Relaxed structures: Fm-3m YSb(100) on P-62m NaO(10-10)

4 cells of YSb(100) on 3 of NaO(10-10), with [011] along [0001]; the film is strained by +4.6% and +0.5% in the plane and −0.5% along its normal. The learned potential PET-MAD placed the film on the substrate, for up to three pairs of terminations. DFT then relaxed up to 6 Å on each side of the interface, with the rest of the substrate held and the rest of the film rigid, and the same atoms of each slab alone.

The interface (72 Na, 72 O, 16 Sb and 16 Y atoms), relaxed in r2SCAN+rVV10:
176
Lattice="4.4 0 0 0 18.3165 0 0 0 44.8" pbc="T T F"
Na 2.2 4.462 6.621
Na 2.2 10.568 6.621
Na 2.2 16.673 6.621
O 0.749 6.067 6.821
O 3.641 6.072 6.836
O 0.749 12.172 6.821
O 3.641 12.178 6.836
O 0.749 18.278 6.821
O 3.641 18.284 6.836
Na 4.399 2.004 6.867
Na 4.399 8.11 6.867
Na 4.399 14.215 6.867
O 1.435 3.062 8.39
O 2.958 3.068 8.385
O 1.435 9.168 8.39
O 2.958 9.173 8.385
O 1.435 15.274 8.39
O 2.958 15.279 8.385
Na 2.196 0.82 8.468
Na 2.196 6.925 8.468
Na 2.196 13.031 8.468
Na 4.399 4.878 8.55
Na 4.399 10.984 8.55
Na 4.399 17.089 8.55
Na 4.399 2.133 10.053
Na 4.399 8.239 10.053
Na 4.399 14.345 10.053
O 0.767 0.012 10.27
O 3.633 0.009 10.273
O 0.767 6.117 10.27
O 3.633 6.115 10.273
O 0.767 12.223 10.27
O 3.633 12.22 10.273
Na 2.2 4.172 10.414
Na 2.2 10.277 10.414
Na 2.2 16.383 10.414
Na 2.2 1.117 11.836
Na 2.2 7.222 11.836
Na 2.2 13.328 11.836
O 0.772 3.053 12.008
O 3.628 3.053 12.008
O 0.772 9.158 12.008
O 3.628 9.158 12.008
O 0.772 15.264 12.008
O 3.628 15.264 12.008
Na 0 5.189 12.183
Na 0 11.295 12.183
Na 0 17.4 12.183
O 1.438 0 13.77
O 2.962 0 13.77
Na 0 1.832 13.77
Na 2.2 3.872 13.77
O 1.438 6.105 13.77
O 2.962 6.105 13.77
Na 0 7.938 13.77
Na 2.2 9.977 13.77
O 1.438 12.211 13.77
O 2.962 12.211 13.77
Na 0 14.043 13.77
Na 2.2 16.083 13.77
Na 0 5.189 15.357
Na 0 11.295 15.357
Na 0 17.4 15.357
O 0.772 3.053 15.533
O 3.628 3.053 15.533
O 0.772 9.158 15.533
O 3.628 9.158 15.533
O 0.772 15.264 15.533
O 3.628 15.264 15.533
Na 2.2 1.117 15.705
Na 2.2 7.222 15.705
Na 2.2 13.328 15.705
Na 2.2 4.17 17.123
Na 2.2 10.275 17.123
Na 2.2 16.381 17.123
O 0.772 0 17.295
O 3.628 0 17.295
O 0.772 6.105 17.295
O 3.628 6.105 17.295
O 0.772 12.211 17.295
O 3.628 12.211 17.295
Na 0 2.137 17.471
Na 0 8.242 17.471
Na 0 14.348 17.471
Na 2.2 0.819 19.058
O 1.438 3.053 19.058
O 2.962 3.053 19.058
Na 0 4.885 19.058
Na 2.2 6.925 19.058
O 1.438 9.158 19.058
O 2.962 9.158 19.058
Na 0 10.991 19.058
Na 2.2 13.03 19.058
O 1.438 15.264 19.058
O 2.962 15.264 19.058
Na 0 17.096 19.058
Na 0 2.137 20.645
Na 0 8.242 20.645
Na 0 14.348 20.645
O 0.772 0 20.82
O 3.628 0 20.82
O 0.772 6.105 20.82
O 3.628 6.105 20.82
O 0.772 12.211 20.82
O 3.628 12.211 20.82
Na 2.2 4.17 20.992
Na 2.2 10.275 20.992
Na 2.2 16.381 20.992
Na 2.215 1.151 22.337
Na 2.206 7.189 22.384
Na 2.191 13.335 22.523
O 0.783 3.054 22.568
O 3.643 3.055 22.58
O 0.736 9.175 22.569
O 3.602 9.16 22.613
O 0.777 15.242 22.636
O 3.642 15.238 22.64
Na 0.016 17.386 22.737
Na 0.013 5.148 22.75
Na 4.369 11.343 22.817
O 1.476 0.085 24.24
O 2.988 0.089 24.235
Na 0.025 7.715 24.168
Na 0.041 1.857 24.29
O 1.477 5.999 24.284
O 2.984 6.043 24.33
Na 2.091 9.941 24.343
Na 2.235 16.198 24.4
Na 2.255 3.875 24.458
O 2.919 12.14 24.503
O 1.39 12.169 24.517
Na 0.02 14.24 24.605
Na 0.031 17.504 25.808
O 0.575 8.897 25.86
Na 2.258 1.202 26.07
Na 0.092 5.237 26.098
Na 4.313 11.006 26.131
O 0.833 2.948 26.206
O 3.727 2.934 26.215
Na 2.314 7.355 26.213
Na 2.218 13.579 26.192
O 1.138 15.545 26.243
O 3.362 15.538 26.255
O 0.149 7.708 26.666
Y 0.078 15.72 28.073
Y 0.106 2.714 28.374
Sb 2.337 0.205 28.75
Sb 2.343 5.09 28.7
Sb 2.351 9.585 28.845
Y 0.142 7.38 28.868
Sb 2.321 13.687 29.047
Y 0.139 11.649 29.344
Y 2.342 0.27 31.838
Sb 0.143 2.587 31.83
Y 2.344 4.842 31.847
Sb 0.14 16.322 31.918
Sb 0.149 7.147 32
Y 2.349 9.387 31.995
Y 2.341 14.113 32.021
Sb 0.144 11.712 32.184
Sb 2.343 0.275 35.023
Sb 2.343 4.854 35.023
Sb 2.343 9.433 35.023
Sb 2.343 14.012 35.023
Y 0.147 2.565 35.092
Y 0.147 7.144 35.092
Y 0.147 11.723 35.092
Y 0.147 16.302 35.092
Y 2.341 0.274 37.996
Y 2.341 4.853 37.996
Y 2.341 9.432 37.996
Y 2.341 14.011 37.996
Sb 0.142 2.562 38.222
Sb 0.142 7.141 38.222
Sb 0.142 11.72 38.222
Sb 0.142 16.299 38.222

The slab of P-62m NaO(10-10) alone (72 Na and 72 O atoms), relaxed in r2SCAN+rVV10:
144
Lattice="4.4 0 0 0 18.3165 0 0 0 33.6" pbc="T T F"
Na 2.2 4.462 7.01
Na 2.2 10.568 7.01
Na 2.2 16.673 7.01
O 0.749 6.067 7.21
O 3.641 6.072 7.225
O 0.749 12.172 7.21
O 3.641 12.178 7.225
O 0.749 18.278 7.21
O 3.641 18.284 7.225
Na 4.399 2.004 7.255
Na 4.399 8.11 7.255
Na 4.399 14.215 7.255
O 1.435 3.062 8.778
O 2.958 3.068 8.774
O 1.435 9.168 8.778
O 2.958 9.173 8.774
O 1.435 15.274 8.778
O 2.958 15.279 8.774
Na 2.196 0.82 8.857
Na 4.399 4.878 8.938
Na 2.196 6.925 8.857
Na 4.399 10.984 8.938
Na 2.196 13.031 8.857
Na 4.399 17.089 8.938
Na 4.399 2.133 10.441
Na 4.399 8.239 10.441
Na 4.399 14.345 10.441
O 0.767 0.012 10.658
O 3.633 0.009 10.662
O 0.767 6.117 10.658
O 3.633 6.115 10.662
O 0.767 12.223 10.658
O 3.633 12.22 10.662
Na 2.2 4.172 10.802
Na 2.2 10.277 10.802
Na 2.2 16.383 10.802
Na 2.2 1.117 12.224
Na 2.2 7.222 12.224
Na 2.2 13.328 12.224
O 0.772 3.053 12.396
O 3.628 3.053 12.396
O 0.772 9.158 12.396
O 3.628 9.158 12.396
O 0.772 15.264 12.396
O 3.628 15.264 12.396
Na 0 5.189 12.572
Na 0 11.295 12.572
Na 0 17.4 12.572
O 1.438 0 14.159
O 2.962 0 14.159
Na 0 1.832 14.159
Na 2.2 3.872 14.159
O 1.438 6.105 14.159
O 2.962 6.105 14.159
Na 0 7.938 14.159
Na 2.2 9.977 14.159
O 1.438 12.211 14.159
O 2.962 12.211 14.159
Na 0 14.043 14.159
Na 2.2 16.083 14.159
Na 0 5.189 15.745
Na 0 11.295 15.745
Na 0 17.4 15.745
O 0.772 3.053 15.921
O 3.628 3.053 15.921
O 0.772 9.158 15.921
O 3.628 9.158 15.921
O 0.772 15.264 15.921
O 3.628 15.264 15.921
Na 2.2 1.117 16.093
Na 2.2 7.222 16.093
Na 2.2 13.328 16.093
Na 2.2 4.17 17.512
Na 2.2 10.275 17.512
Na 2.2 16.381 17.512
O 0.772 0 17.684
O 3.628 0 17.684
O 0.772 6.105 17.684
O 3.628 6.105 17.684
O 0.772 12.211 17.684
O 3.628 12.211 17.684
Na 0 2.137 17.859
Na 0 8.242 17.859
Na 0 14.348 17.859
Na 2.2 0.819 19.446
O 1.438 3.053 19.446
O 2.962 3.053 19.446
Na 0 4.885 19.446
Na 2.2 6.925 19.446
O 1.438 9.158 19.446
O 2.962 9.158 19.446
Na 0 10.991 19.446
Na 2.2 13.03 19.446
O 1.438 15.264 19.446
O 2.962 15.264 19.446
Na 0 17.096 19.446
Na 0 2.137 21.033
Na 0 8.242 21.033
Na 0 14.348 21.033
O 0.772 0 21.209
O 3.628 0 21.209
O 0.772 6.105 21.209
O 3.628 6.105 21.209
O 0.772 12.211 21.209
O 3.628 12.211 21.209
Na 2.2 4.17 21.381
Na 2.2 10.275 21.381
Na 2.2 16.381 21.381
Na 2.199 1.126 22.821
Na 2.2 7.231 22.821
Na 2.199 13.337 22.821
O 0.769 3.067 22.943
O 3.632 3.066 22.944
O 0.768 9.172 22.944
O 3.631 9.172 22.944
O 0.767 15.278 22.943
O 3.631 15.277 22.944
Na 0.001 5.194 23.181
Na 4.399 11.3 23.182
Na 4.399 17.406 23.181
Na 0 1.832 24.679
Na 0 7.935 24.678
Na 4.399 14.043 24.679
O 1.44 0.019 24.839
O 2.958 0.019 24.839
Na 2.202 3.877 24.768
O 1.442 6.123 24.839
O 2.959 6.123 24.84
Na 2.199 9.982 24.768
O 1.44 12.229 24.84
O 2.958 12.23 24.841
Na 2.199 16.09 24.767
Na 0 5.063 26.344
Na 0 11.167 26.345
Na 4.398 17.277 26.343
O 0.758 3.031 26.392
O 3.645 3.03 26.394
O 0.755 9.13 26.392
O 3.642 9.134 26.39
O 0.755 15.246 26.391
O 3.643 15.246 26.39
Na 2.201 1.431 26.609
Na 2.201 7.536 26.609
Na 2.2 13.652 26.607

The strained slab of Fm-3m YSb(100) alone (16 Sb and 16 Y atoms), relaxed in r2SCAN+rVV10:
32
Lattice="4.4 0 0 0 18.3165 0 0 0 23.04" pbc="T T F"
Sb 2.334 0.303 6.81
Sb 2.334 4.883 6.81
Sb 2.335 9.462 6.81
Sb 2.335 14.041 6.811
Y 0.135 2.593 7.035
Y 0.135 7.173 7.034
Y 0.135 11.752 7.034
Y 0.135 16.331 7.035
Y 2.337 0.302 9.939
Y 2.337 4.882 9.939
Y 2.337 9.461 9.939
Y 2.337 14.04 9.939
Sb 0.137 2.592 10.023
Sb 0.137 7.171 10.023
Sb 0.137 11.751 10.023
Sb 0.137 16.329 10.023
Sb 2.337 0.301 13.024
Sb 2.337 4.88 13.024
Sb 2.337 9.459 13.024
Sb 2.337 14.038 13.024
Y 0.142 2.591 13.092
Y 0.142 7.17 13.092
Y 0.142 11.749 13.092
Y 0.142 16.329 13.092
Y 2.336 0.3 15.997
Y 2.336 4.879 15.997
Y 2.336 9.458 15.997
Y 2.336 14.037 15.997
Sb 0.137 2.588 16.223
Sb 0.137 7.167 16.223
Sb 0.137 11.746 16.223
Sb 0.137 16.325 16.223
